Relaxed surfaces of MgLiSb (F-43m)

Miller indices refer to the conventional cell with roughly a = 6.6 Å. A slab's termination, or an adsorbate's site, needn't be the most stable one. Unless it was free, the lattice is the bulk crystal's, which may come from another functional.

A (110) slab (7 Li, 7 Mg and 7 Sb atoms), relaxed in r2SCAN+rVV10:
21
Lattice="4.6754 0 0 0 6.612 0 0 0 28.3462" pbc="T T F"
Sb 2.338 1.691 7.058
Li 0 3.266 7.134
Mg 0 0.315 7.551
Mg 2.338 3.216 9.445
Sb 0 4.906 9.482
Li 2.338 6.583 9.507
Sb 2.338 1.627 11.842
Li 0 3.266 11.842
Mg 0 6.585 11.834
Mg 2.338 3.274 14.173
Sb 0 4.931 14.173
Li 2.338 6.587 14.173
Sb 2.338 1.627 16.504
Li 0 3.266 16.505
Mg 0 6.585 16.512
Li 2.338 6.583 18.839
Mg 2.338 3.216 18.902
Sb 0 4.906 18.864
Mg 0 0.315 20.795
Li 0 3.266 21.212
Sb 2.338 1.691 21.288

A (211) slab (20 Li, 20 Mg and 20 Sb atoms), relaxed in r2SCAN+rVV10 with the first 18 atoms held:
60
Lattice="9.3508 0 0 4.6754 11.4523 0 0 0 27.8167" pbc="T T F"
Mg 4.675 3.817 12.559
Mg 9.351 3.817 12.559
Sb 4.675 6.681 12.559
Sb 9.351 6.681 12.559
Li 4.675 9.544 12.559
Li 9.351 9.544 12.559
Li 2.338 1.909 13.908
Li 7.013 1.909 13.908
Mg 7.013 7.635 13.908
Mg 11.688 7.635 13.908
Sb 7.013 10.498 13.908
Sb 11.688 10.498 13.908
Mg 0 0 15.258
Mg 4.675 0 15.258
Sb 4.675 2.863 15.258
Sb 9.351 2.863 15.258
Li 4.675 5.726 15.258
Li 9.351 5.726 15.258
Sb 9.351 3.036 6.823
Li 9.351 5.976 7.017
Mg 9.351 0.531 7.594
Sb 7.04 6.681 8.413
Sb 11.662 6.681 8.413
Mg 1.858 4.001 8.646
Mg 7.493 4.001 8.646
Li 7.108 9.35 8.697
Li 11.593 9.35 8.697
Mg 4.675 7.387 9.691
Mg 9.351 7.55 9.831
Sb 4.675 10.407 9.794
Sb 9.351 10.487 9.807
Li 4.675 1.762 10
Li 9.351 1.873 10.124
Sb 2.364 2.839 11.18
Sb 6.987 2.839 11.18
Li 7.022 5.827 11.161
Li 11.68 5.827 11.161
Mg 7.07 11.405 11.188
Mg 11.632 11.405 11.188
Sb 6.999 6.665 16.623
Sb 11.703 6.665 16.623
Li 6.923 9.508 16.573
Li 11.779 9.508 16.573
Mg 2.348 3.77 16.681
Mg 7.003 3.77 16.681
Mg 9.351 7.805 17.478
Li 4.675 2.119 17.998
Sb 4.675 10.481 18.039
Sb 9.351 10.496 17.976
Mg 4.675 7.517 18.124
Li 9.351 2.271 18.153
Mg 2.355 0.329 18.808
Mg 6.996 0.329 18.808
Sb 2.301 2.96 19.398
Sb 7.05 2.96 19.398
Li 2.444 5.751 19.415
Li 6.907 5.751 19.415
Mg 4.675 4.02 20.322
Li 4.675 9.277 20.572
Sb 4.675 6.7 20.775

A (110) slab (10 Li, 10 Mg and 10 Sb atoms), relaxed in r2SCAN+rVV10 with the first 6 atoms held:
30
Lattice="4.6754 0 0 0 6.612 0 0 0 35.3593" pbc="T T F"
Mg 0 0 16.511
Sb 2.338 1.653 16.511
Li 0 3.306 16.511
Li 2.338 0 18.848
Mg 2.338 3.306 18.848
Sb 0 4.959 18.848
Sb 2.338 1.724 7.06
Li 0 3.3 7.134
Mg 0 0.351 7.555
Mg 2.338 3.247 9.447
Li 2.338 0.002 9.508
Sb 0 4.938 9.481
Mg 0 0.004 11.834
Sb 2.338 1.658 11.846
Li 0 3.299 11.841
Mg 2.338 3.305 14.177
Sb 0 4.961 14.168
Li 2.338 6.61 14.172
Sb 2.338 1.655 21.191
Li 0 3.304 21.187
Mg 0 6.611 21.183
Mg 2.338 3.31 23.526
Sb 0 4.964 23.513
Li 2.338 6.605 23.518
Sb 2.338 1.632 25.878
Li 0 3.308 25.852
Mg 0 6.553 25.912
Mg 2.338 3.657 27.804
Li 2.338 6.606 28.226
Sb 0 5.03 28.299
